Relaxed structures: AgZn with Bi on 1 of 10 Zn sites

The cell and atoms relaxed within their starting symmetry. The learned potential PET-MAD chose the sites of any additives.

The crystal (Ag10BiZn9), relaxed in r2SCAN:
{"group": "P-1", "cell": {"a": 6.869, "b": 7.286, "c": 7.58, "alpha": 94.87, "beta": 100.93, "gamma": 114.99}, "sites": [["Ag", "2i", 0.2266, 0.9508, 0.7647], ["Ag", "2i", 0.2399, 0.8023, 0.1093], ["Ag", "2i", 0.2433, 0.5627, 0.5784], ["Ag", "2i", 0.2457, 0.4035, 0.9439], ["Ag", "2i", 0.253, 0.236, 0.3425], ["Bi", "1f", 0.5, 0, 0.5], ["Zn", "1a", 0, 0, 0], ["Zn", "2i", 0.0148, 0.1659, 0.6114], ["Zn", "2i", 0.034, 0.4473, 0.213], ["Zn", "2i", 0.478, 0.2059, 0.0888], ["Zn", "2i", 0.4953, 0.6213, 0.2831]]}
